Relaxed point defects in Ga2TeSe2 (Cc)

Each is one defect in a periodic cell, named by the atoms that it adds and removes. Nearby atoms may have rearranged, and its site needn't be the most stable one. Unless it was free, the lattice is the bulk crystal's, which may come from another functional.

Se in place of one Ga atom (Ga19Se21Te10, charge +3), loosely relaxed in r2SCAN:
50
Lattice="-9.1666 0 6.4001 -8.2435 -6.083 -6.4257 8.2435 -6.083 6.4257" pbc="T T T"
Se -7.411 -5.228 -3.922
Ga -8.988 -7.001 -3.173
Te -12.676 -5.221 -0.901
Te -5.843 -5.118 -0.948
Se -5.816 -9.109 -0.759
Se -2.274 -3.012 -0.805
Se -2.233 -7.128 -0.741
Se -9.048 -7.046 -0.706
Ga -3.46 -5.062 -0.056
Ga -6.823 -2.979 0.026
Ga -10.311 -5.093 0.114
Ga -3.545 -9.006 0.211
Te 0.166 -7.239 1.936
Te -13.832 -7.16 2.134
Te -7.1 -6.887 2.232
Se -3.208 -4.921 2.391
Se -10.327 -9.252 2.463
Se 0.093 -3.069 2.461
Se -6.645 -2.991 2.485
Te -3.232 -0.346 2.49
Se -3.59 -8.789 2.573
Se -10.201 -5.227 2.569
Se -0.778 -9.539 3.143
Ga -7.919 -9.138 3.103
Ga 2.456 -7.12 3.125
Ga -4.712 -6.788 3.111
Ga -11.433 -3.214 3.139
Ga -4.279 -2.848 3.123
Ga -11.518 -7.217 3.203
Ga 2.52 -3.152 3.209
Te -1.048 -5.097 5.344
Se -7.872 -1.057 5.533
Se -7.929 -9.217 5.561
Se 2.567 -7.071 5.601
Se -4.403 -6.979 5.574
Se -4.464 -2.95 5.623
Te -8.091 -5.332 5.871
Se -1.061 -8.925 6.01
Te 5.826 -5.299 6.109
Ga -5.534 -9.056 6.273
Ga 1.286 -5.091 6.337
Ga -9.089 -3.018 6.393
Ga -2.095 -3.021 6.403
Ga -8.97 -11.233 6.496
Ga -5.58 -5.037 6.476
Te -1.932 -7.398 8.225
Se -5.526 -9.162 8.774
Se 1.535 -5.091 8.793
Se -5.354 -5.145 8.935
Ga 0.331 -7.088 9.512

Se in place of one Ga atom (Ga19Se21Te10, charge +1), loosely relaxed in r2SCAN:
50
Lattice="-9.1666 0 6.4001 -8.2435 -6.083 -6.4257 8.2435 -6.083 6.4257" pbc="T T T"
Se -7.586 -5.252 -3.957
Ga -9.183 -7.061 -3.198
Te -12.64 -5.038 -1.038
Te -5.836 -5.045 -0.964
Se -5.789 -9.093 -0.801
Se -2.23 -7.008 -0.751
Se -2.266 -2.963 -0.763
Se -9.067 -6.976 -0.72
Ga -3.477 -5.011 -0.023
Ga -3.464 -8.997 0.067
Ga -10.374 -5.039 0.089
Ga -6.786 -2.948 0.104
Te 0.196 -7.266 2.012
Te -13.831 -7.147 2.121
Te -3.282 -0.884 2.213
Te -7.115 -6.895 2.295
Se -3.681 -9.044 2.411
Se -3.251 -5.086 2.421
Se -10.323 -9.193 2.455
Se 0.117 -3.073 2.48
Se -10.212 -5.197 2.552
Se -6.691 -3.034 2.558
Ga -4.689 -7.012 3.046
Ga -7.917 -9.153 3.135
Ga -11.531 -7.163 3.207
Ga 2.467 -7.091 3.189
Ga -11.443 -3.211 3.196
Ga 2.515 -3.129 3.19
Ga -4.29 -3.01 3.215
Se -0.647 -9.477 3.357
Te -1.024 -5.066 5.412
Se -7.874 -9.177 5.594
Se -4.389 -7.006 5.557
Te 5.959 -5.024 5.56
Se -7.871 -1.013 5.597
Se 2.61 -7.029 5.663
Se -4.446 -3.023 5.673
Te -8.111 -5.336 5.888
Se -0.987 -8.882 6.09
Ga -9.072 -11.153 6.414
Ga -5.505 -9.046 6.352
Ga 1.329 -5.051 6.379
Ga -9.078 -3.004 6.429
Ga -2.054 -2.957 6.421
Ga -5.585 -5.078 6.452
Te -1.96 -7.355 8.334
Se -5.535 -9.132 8.839
Se 1.563 -5.104 8.84
Se -5.367 -5.14 8.909
Ga 0.335 -7.091 9.573

Te in place of one Ga atom (Ga19Se20Te11, charge +3), loosely relaxed in r2SCAN:
50
Lattice="-9.1666 0 6.4001 -8.2435 -6.083 -6.4257 8.2435 -6.083 6.4257" pbc="T T T"
Se -7.597 -5.311 -4.019
Ga -9.144 -7.126 -3.196
Te -12.668 -5.052 -1.045
Te -5.91 -5.036 -0.934
Se -5.762 -9.086 -0.796
Se -2.259 -6.984 -0.778
Se -9.076 -6.985 -0.707
Se -2.296 -2.966 -0.749
Ga -3.399 -9.022 -0.059
Ga -3.529 -4.996 -0.014
Ga -10.415 -5.07 0.117
Ga -6.825 -2.917 0.14
Te 0.223 -7.048 1.793
Te -13.914 -7.095 2.087
Te -6.831 -7.14 2.101
Te -3.251 -0.873 2.231
Se -3.556 -8.989 2.413
Se -3.184 -5.037 2.438
Se -10.344 -9.182 2.466
Se 0.117 -3.153 2.496
Se -10.185 -5.222 2.56
Se -6.675 -3.098 2.576
Ga 2.461 -7.055 3.143
Te -0.982 -9.398 3.244
Ga -7.942 -9.208 3.173
Ga -11.576 -7.139 3.181
Ga -4.562 -6.885 3.231
Ga -11.44 -3.23 3.213
Ga 2.515 -3.136 3.185
Ga -4.28 -2.982 3.24
Te -1.034 -5.06 5.421
Se -7.917 -9.173 5.612
Se 2.57 -7.033 5.629
Te 5.949 -5.114 5.567
Se -7.849 -1.052 5.602
Se -4.357 -7.011 5.661
Se -4.451 -2.982 5.7
Te -8.053 -5.296 5.812
Se -1.117 -8.818 6.276
Ga -9.05 -11.205 6.369
Ga -5.543 -9.078 6.372
Ga 1.318 -5.054 6.373
Ga -9.105 -3.006 6.443
Ga -2.063 -2.953 6.433
Ga -5.545 -5.039 6.485
Te -1.922 -7.347 8.373
Se 1.542 -5.131 8.842
Se -5.543 -9.129 8.853
Se -5.316 -5.118 8.923
Ga 0.405 -7.146 9.598

Te in place of one Ga atom (Ga19Se20Te11, charge +1), loosely relaxed in r2SCAN:
50
Lattice="-9.1666 0 6.4001 -8.2435 -6.083 -6.4257 8.2435 -6.083 6.4257" pbc="T T T"
Se -7.516 -5.377 -4.007
Ga -9.13 -7.12 -3.214
Te -5.819 -5.063 -0.959
Te -12.621 -5.049 -1.05
Se -5.789 -9.093 -0.8
Se -9.069 -7.015 -0.721
Se -2.217 -6.997 -0.75
Se -2.275 -2.968 -0.742
Ga -3.451 -8.983 0.005
Ga -3.466 -5.005 -0.009
Ga -10.352 -5.054 0.09
Ga -6.773 -2.953 0.088
Te 0.153 -7.152 1.954
Te -13.79 -7.158 2.124
Te -3.242 -0.881 2.221
Te -7.107 -6.912 2.276
Se -3.764 -8.937 2.374
Se -3.224 -5.056 2.441
Se -10.329 -9.203 2.467
Se 0.142 -3.143 2.488
Se -6.686 -3.012 2.539
Se -10.215 -5.168 2.551
Ga -7.924 -9.158 3.146
Ga -4.718 -6.888 3.119
Ga -11.496 -7.157 3.202
Ga 2.454 -7.1 3.165
Ga -11.418 -3.145 3.204
Ga 2.539 -3.139 3.185
Ga -4.293 -2.982 3.223
Te -0.981 -9.561 3.3
Te -1.024 -5.084 5.42
Se -7.86 -9.196 5.603
Se -4.375 -6.998 5.591
Se 2.602 -7.028 5.642
Te 5.974 -5.026 5.568
Se -7.829 -1.053 5.605
Se -4.452 -3.009 5.68
Te -8.077 -5.324 5.836
Se -0.973 -8.932 6.038
Ga -9.034 -11.207 6.405
Ga -5.492 -9.064 6.367
Ga 1.325 -5.054 6.394
Ga -9.081 -3.013 6.433
Ga -2.055 -2.973 6.431
Ga -5.567 -5.065 6.477
Te -2.026 -7.223 8.465
Se -5.532 -9.144 8.847
Se -5.35 -5.149 8.93
Se 1.548 -5.104 8.855
Ga 0.291 -7.093 9.58

Ga in place of one Se atom (Ga21Se19Te10, charge +1), relaxed in r2SCAN:
50
Lattice="-9.1666 0 6.4001 -8.2435 -6.083 -6.4257 8.2435 -6.083 6.4257" pbc="T T T"
Se -8.021 -4.969 -3.876
Ga -9.263 -6.987 -3.208
Te -12.874 -5.181 -0.988
Te -5.829 -5.051 -0.9
Se -2.176 -7.064 -0.783
Se -2.236 -3.039 -0.81
Se -5.757 -9.075 -0.728
Se -9.175 -7.011 -0.749
Ga -10.505 -4.99 -0.075
Ga -3.371 -9.07 -0.02
Ga -3.443 -5.074 -0.046
Ga 0.032 -11.123 0.091
Ga -6.758 -2.842 0.074
Te -13.895 -7.049 2.217
Te 0.201 -6.876 2.194
Te -3.355 -0.967 2.206
Te -6.971 -6.942 2.315
Se -10.305 -9.226 2.437
Se -3.4 -9.08 2.427
Se -10.261 -5.242 2.423
Se -3.199 -5.133 2.428
Se 0.116 -2.99 2.498
Se -6.672 -3.06 2.577
Ga -11.535 -7.19 3.148
Ga -4.56 -7.059 3.148
Ga -11.392 -3.214 3.125
Ga -7.933 -9.159 3.183
Ga 2.568 -7.04 3.236
Ga -4.318 -3.078 3.236
Ga 2.516 -3.083 3.223
Ga -1.043 -8.958 3.336
Te -0.922 -5.139 5.382
Te 5.961 -5.11 5.479
Se -4.344 -7.103 5.629
Se -7.888 -0.997 5.648
Se -7.966 -9.109 5.665
Se 2.819 -6.989 5.69
Se -4.408 -3.089 5.695
Te -8.033 -5.327 5.767
Ga -0.886 -8.985 6.03
Ga -5.591 -9.115 6.375
Ga 1.433 -5.087 6.401
Ga -9.06 -3.01 6.43
Ga -2.02 -3.03 6.403
Ga -5.532 -5.119 6.473
Te -1.909 -7.386 8.248
Se -5.543 -9.121 8.866
Se -5.309 -5.074 8.919
Se 1.535 -5.1 8.876
Ga 0.327 -7.133 9.604

Ga in place of one Se atom (Ga21Se19Te10, charge +3), relaxed in r2SCAN:
50
Lattice="-9.1666 0 6.4001 -8.2435 -6.083 -6.4257 8.2435 -6.083 6.4257" pbc="T T T"
Se -8.073 -4.953 -3.824
Ga -9.278 -7.006 -3.183
Te -5.893 -5.021 -0.941
Se -5.753 -9.026 -0.788
Se -2.244 -3.041 -0.811
Se -9.158 -7.272 -0.676
Se -2.17 -7.033 -0.71
Ga -3.388 -9.045 -0.038
Ga -3.501 -5.047 -0.032
Ga 0.009 -11.165 0.124
Ga -6.736 -2.833 0.098
Ga -10.81 -5.766 0.231
Te -13.797 -7.021 2.203
Te 0.224 -6.856 2.15
Te -3.351 -0.968 2.208
Se -3.446 -9.044 2.386
Te -7.006 -6.914 2.366
Se -3.208 -5.101 2.426
Se -10.313 -9.298 2.531
Se -10.211 -5.253 2.486
Se 0.14 -2.968 2.477
Se -6.726 -3.033 2.567
Ga -4.579 -7.018 3.132
Ga -11.419 -3.198 3.132
Ga -7.927 -9.166 3.198
Ga 2.6 -7.05 3.182
Ga -4.35 -3.072 3.223
Ga 2.534 -3.061 3.152
Ga -1.1 -8.912 3.283
Ga -11.499 -7.235 3.262
Te -4.341 -11.052 5.152
Te -0.812 -5.25 5.262
Te 5.934 -5.095 5.47
Se -4.344 -7.101 5.607
Se -7.914 -9.186 5.677
Se 2.866 -7 5.653
Se -4.424 -3.126 5.694
Se -7.864 -0.994 5.668
Te -8.087 -5.39 5.773
Ga -0.759 -8.004 5.861
Ga -5.54 -9.134 6.404
Ga -5.567 -5.152 6.437
Ga 1.533 -5.055 6.382
Ga -9.059 -3.014 6.409
Ga -2.088 -3.279 6.494
Te -1.982 -7.283 8.361
Se -5.55 -9.184 8.866
Se -5.31 -5.066 8.873
Se 1.531 -5.09 8.851
Ga 0.304 -7.095 9.634

Ga in place of one Se atom (Ga21Se19Te10, charge -1), relaxed in r2SCAN:
50
Lattice="-9.1666 0 6.4001 -8.2435 -6.083 -6.4257 8.2435 -6.083 6.4257" pbc="T T T"
Se -8.046 -4.969 -3.854
Ga -9.24 -6.998 -3.201
Te -12.818 -5.181 -0.917
Te -5.758 -5.016 -0.937
Se -5.756 -9.083 -0.757
Se -2.219 -3.005 -0.786
Se -2.162 -7.074 -0.714
Se -9.153 -7.043 -0.735
Ga -3.396 -9.051 0.043
Ga -3.415 -5.053 -0.022
Ga 0.018 -11.07 0.126
Ga -10.437 -5.009 0.051
Ga -6.787 -2.852 0.052
Te 0.157 -7.045 2.149
Te -13.871 -7.109 2.197
Te -6.937 -7.06 2.182
Te -3.323 -0.994 2.201
Se -10.304 -9.236 2.467
Se -3.39 -9.079 2.479
Se -10.265 -5.298 2.535
Se -3.202 -5.136 2.458
Se -6.653 -3.04 2.531
Se 0.126 -2.998 2.46
Ga -4.583 -7.07 3.143
Ga -7.925 -9.183 3.207
Ga -11.557 -7.213 3.231
Ga 2.446 -7.071 3.232
Ga -11.383 -3.223 3.151
Ga 2.507 -3.122 3.202
Ga -4.317 -3.076 3.254
Ga -1.064 -8.892 3.522
Te -0.927 -5.112 5.367
Te -7.949 -5.04 5.382
Te 5.949 -5.063 5.493
Se -4.393 -7.056 5.618
Se -7.925 -0.906 5.618
Se -7.946 -9.085 5.675
Se 2.785 -6.976 5.678
Se -4.365 -3.071 5.705
Ga -0.899 -9.115 6.014
Ga -5.564 -9.106 6.394
Ga -5.626 -5.07 6.412
Ga 1.409 -5.083 6.392
Ga -9.017 -2.962 6.396
Ga -1.992 -3.034 6.426
Te -1.912 -7.423 8.214
Se -5.526 -9.109 8.867
Se -5.399 -5.127 8.869
Se 1.543 -5.122 8.87
Ga 0.316 -7.137 9.576

Ga in place of one Se atom (Ga21Se19Te10, charge -3), relaxed in r2SCAN:
50
Lattice="-9.1666 0 6.4001 -8.2435 -6.083 -6.4257 8.2435 -6.083 6.4257" pbc="T T T"
Ga -7.891 -5.161 -3.727
Ga -9.182 -7.115 -3.248
Te -6.139 -5.066 -1.645
Te -12.74 -5.089 -0.994
Se -5.619 -9.183 -0.769
Se -2.141 -2.951 -0.785
Se -9.195 -7.106 -0.685
Se -2.278 -6.919 -0.717
Ga -6.948 -3.104 -0.181
Ga -3.207 -9.039 0.016
Ga -10.388 -5.073 -0.018
Ga -3.873 -4.857 0.106
Te -6.822 -7.052 2.125
Te -13.843 -7.128 2.17
Te 0.046 -7.041 2.31
Se -6.81 -3.131 2.335
Te -3.369 -1.137 2.276
Se 0.155 -3.187 2.394
Se -10.299 -9.133 2.542
Se -3.358 -9.082 2.472
Se -10.257 -5.11 2.453
Se -3.174 -5.168 2.726
Ga -0.93 -9.288 3.235
Ga -7.873 -9.147 3.158
Ga -4.515 -7.08 3.218
Ga 2.399 -7.097 3.22
Ga 2.484 -3.139 3.195
Ga -11.321 -2.992 3.206
Ga -11.524 -7.075 3.275
Ga -4.451 -3.193 3.264
Te -7.955 -5.113 5.383
Te -0.944 -5.025 5.392
Se -7.842 -9.058 5.606
Se -7.686 -0.991 5.568
Se 2.619 -7.115 5.683
Se -4.314 -7.022 5.682
Te 6.184 -5.083 5.655
Se -1.13 -9.03 5.753
Se -4.487 -3.049 5.762
Ga -8.962 -2.949 6.323
Ga -5.497 -9.027 6.373
Ga -5.652 -5.098 6.438
Ga 1.39 -5.094 6.416
Ga -2.097 -3.014 6.494
Ga -8.794 -11.13 6.673
Te -2.031 -6.986 8.595
Se -5.461 -9.047 8.833
Se -5.425 -5.147 8.903
Se 1.579 -5.126 8.874
Ga 0.308 -7.151 9.564

Ga in place of one Se atom (Ga21Se19Te10, charge +2, atomic moments summing to 0.6 μB), relaxed in r2SCAN:
50
Lattice="-9.1666 0 6.4001 -8.2435 -6.083 -6.4257 8.2435 -6.083 6.4257" pbc="T T T"
Se -8.092 -4.967 -3.78
Ga -9.269 -7.033 -3.185
Te -5.877 -4.984 -0.897
Se -5.755 -9.022 -0.803
Se -2.24 -3.005 -0.811
Se -9.164 -7.275 -0.678
Se -2.155 -7.022 -0.701
Ga -3.389 -9.023 -0.024
Ga -3.477 -5.025 -0.025
Ga -6.756 -2.764 0.104
Ga 0.02 -11.088 0.158
Ga -10.835 -5.781 0.221
Te -13.789 -7.036 2.216
Te 0.189 -7.016 2.203
Te -3.347 -0.974 2.214
Te -6.978 -6.984 2.25
Se -3.455 -9.051 2.405
Se -3.212 -5.106 2.44
Se -10.292 -9.308 2.529
Se -10.206 -5.265 2.47
Se 0.145 -2.983 2.457
Se -6.717 -3.037 2.578
Ga -4.593 -7.025 3.135
Ga -11.415 -3.209 3.139
Ga 2.535 -3.085 3.144
Ga -7.908 -9.178 3.203
Ga 2.541 -7.094 3.221
Ga -4.35 -3.073 3.24
Ga -11.486 -7.245 3.267
Ga -1.156 -8.954 3.413
Te -4.396 -11.064 5.175
Te -0.787 -5.306 5.249
Te -8.037 -5.172 5.531
Te 5.959 -5.061 5.492
Se -4.379 -7.066 5.609
Se -7.916 -9.113 5.688
Se 2.929 -6.976 5.67
Se -4.378 -3.127 5.705
Se -7.873 -0.912 5.675
Ga -0.796 -8.11 5.851
Ga -5.546 -9.104 6.414
Ga -5.629 -5.114 6.407
Ga 1.556 -5.07 6.365
Ga -9.034 -2.958 6.385
Ga -2.048 -3.321 6.483
Te -1.971 -7.314 8.338
Se 1.532 -5.113 8.843
Se -5.538 -9.2 8.869
Se -5.376 -5.108 8.851
Ga 0.309 -7.104 9.64

Ga in place of one Te atom (Ga21Se20Te9, charge +1), loosely relaxed in r2SCAN:
50
Lattice="-9.1666 0 6.4001 -8.2435 -6.083 -6.4257 8.2435 -6.083 6.4257" pbc="T T T"
Se -8.006 -5.126 -3.932
Ga -9.321 -7.079 -3.189
Te -12.687 -5.095 -1.012
Te -5.811 -5.101 -0.945
Se -2.199 -7.048 -0.752
Se -5.739 -9.095 -0.731
Se -9.136 -7.03 -0.739
Se -2.248 -3.067 -0.712
Ga -10.328 -4.966 -0.079
Ga -6.843 -2.941 -0.068
Ga -3.37 -9.099 -0.018
Ga -3.464 -5.085 0.024
Ga 0.047 -11.282 0.075
Ga 0.065 -3.072 0.127
Ga 0.595 -7.388 1.611
Te -13.86 -6.996 2.192
Te -3.403 -1 2.203
Te -6.896 -6.998 2.256
Se -3.387 -9.136 2.432
Se -10.138 -5.107 2.424
Se -6.824 -3.014 2.438
Se -10.347 -9.085 2.486
Se -3.199 -5.15 2.479
Se 0.139 -3.069 2.57
Ga -0.95 -9.012 2.89
Ga 2.543 -7.015 3.089
Ga -7.968 -9.076 3.243
Ga -4.537 -7.095 3.202
Ga -11.505 -7.026 3.161
Ga -11.308 -3.104 3.214
Ga -4.438 -3.114 3.183
Ga 2.564 -3.04 3.228
Te 5.992 -5.103 5.428
Se -0.921 -9.015 5.472
Te -1.048 -5.099 5.512
Se 2.568 -6.99 5.603
Se -4.329 -7.061 5.683
Se -4.531 -3.043 5.656
Se -7.835 -1.1 5.693
Se -7.88 -9.147 5.898
Te -8.117 -5.444 5.917
Ga -2.116 -2.964 6.433
Ga -5.426 -9.116 6.513
Ga -5.572 -5.105 6.499
Ga 1.31 -5.027 6.474
Te -2.085 -7.083 8.607
Se -5.275 -5.019 8.927
Se -5.439 -9.155 8.965
Se 1.501 -5.056 8.98
Ga 0.235 -7.08 9.637

Ga in place of one Te atom (Ga21Se20Te9, charge -1), relaxed in r2SCAN:
50
Lattice="-9.1666 0 6.4001 -8.2435 -6.083 -6.4257 8.2435 -6.083 6.4257" pbc="T T T"
Se -8.009 -5.163 -3.918
Ga -9.258 -7.127 -3.233
Te -12.637 -5.103 -1.017
Te -5.763 -5.065 -0.927
Se -9.072 -7.078 -0.76
Se -5.73 -9.123 -0.743
Se -2.178 -7.064 -0.747
Se -2.216 -3.073 -0.719
Ga -3.422 -5.079 0.041
Ga -10.3 -5.049 -0.007
Ga -6.818 -2.936 0.034
Ga 0.027 -11.24 0.106
Ga -3.382 -9.1 0.079
Ga 0.243 -7.177 1.118
Te -6.921 -7.061 2.243
Te -13.879 -7.023 2.227
Te -3.357 -1.038 2.195
Se -10.329 -9.143 2.471
Se -3.391 -9.14 2.493
Se -10.184 -5.157 2.481
Se -3.227 -5.174 2.502
Se 0.164 -3.14 2.485
Se -6.807 -3.044 2.511
Ga -0.747 -8.787 3.073
Ga 2.066 -7.079 3.066
Ga -7.954 -9.157 3.237
Ga -4.56 -7.15 3.201
Ga -11.525 -7.09 3.168
Ga -11.42 -3.144 3.199
Ga -4.414 -3.11 3.221
Ga 2.575 -3.109 3.195
Te -7.904 -5.09 5.413
Te 5.971 -5.068 5.446
Te -0.99 -5.148 5.492
Se -0.897 -9.133 5.705
Se -4.338 -7.051 5.678
Se 2.584 -7.021 5.674
Se -4.411 -3.025 5.687
Se -7.815 -0.994 5.691
Se -7.86 -9.194 5.768
Ga -9.012 -3.016 6.436
Ga -2.023 -3.001 6.417
Ga -5.417 -9.127 6.502
Ga -5.558 -5.06 6.479
Ga 1.365 -5.087 6.465
Te -2.141 -7.09 8.693
Se -5.524 -9.16 8.915
Se -5.392 -5.099 8.897
Se 1.502 -5.115 8.949
Ga 0.215 -7.106 9.649

Ga in place of one Te atom (Ga21Se20Te9, charge -3), loosely relaxed in r2SCAN:
50
Lattice="-9.1666 0 6.4001 -8.2435 -6.083 -6.4257 8.2435 -6.083 6.4257" pbc="T T T"
Se -7.994 -5.064 -3.944
Ga -9.26 -6.992 -3.185
Te -12.653 -5.104 -0.992
Te -5.761 -5.13 -0.928
Se -9.104 -7.12 -0.769
Se -2.22 -3.063 -0.757
Se -5.762 -9.205 -0.742
Se -2.144 -7.039 -0.596
Ga -10.266 -5.117 -0.038
Ga -6.796 -2.988 0.007
Ga 0.044 -11.156 0.082
Ga -3.402 -9.059 0.123
Ga -3.426 -5.068 0.065
Ga -0.136 -6.484 2.016
Te -6.911 -7.066 2.243
Te -3.368 -1.017 2.223
Te -13.801 -7.021 2.28
Se 0.184 -2.941 2.447
Se -3.408 -9.107 2.542
Se -10.187 -5.141 2.471
Se -3.318 -5.082 2.531
Se -6.846 -3.032 2.495
Se -10.285 -9.072 2.561
Ga -0.757 -8.706 3.145
Ga 2.071 -7.089 3.134
Ga -11.409 -3.13 3.147
Ga -7.976 -9.152 3.244
Ga -4.574 -7.105 3.227
Ga 2.583 -3.085 3.206
Ga -11.453 -7.112 3.3
Ga -4.487 -3.043 3.307
Te -0.665 -5.583 4.745
Te -7.996 -5.121 5.481
Te 5.932 -5.055 5.527
Se -7.864 -9.147 5.737
Se -0.898 -9.135 5.736
Se 2.804 -7.184 5.673
Se -4.378 -7.039 5.696
Se -4.412 -3.086 5.71
Se -7.814 -0.944 5.655
Ga 1.382 -5.292 6.249
Ga -1.795 -3.478 6.367
Ga -9.011 -2.962 6.396
Ga -5.467 -9.126 6.482
Ga -5.631 -5.039 6.455
Te -2.155 -7.014 8.711
Se 1.424 -5.116 8.776
Se -5.518 -9.132 8.901
Se -5.428 -5.095 8.889
Ga 0.214 -7.078 9.614
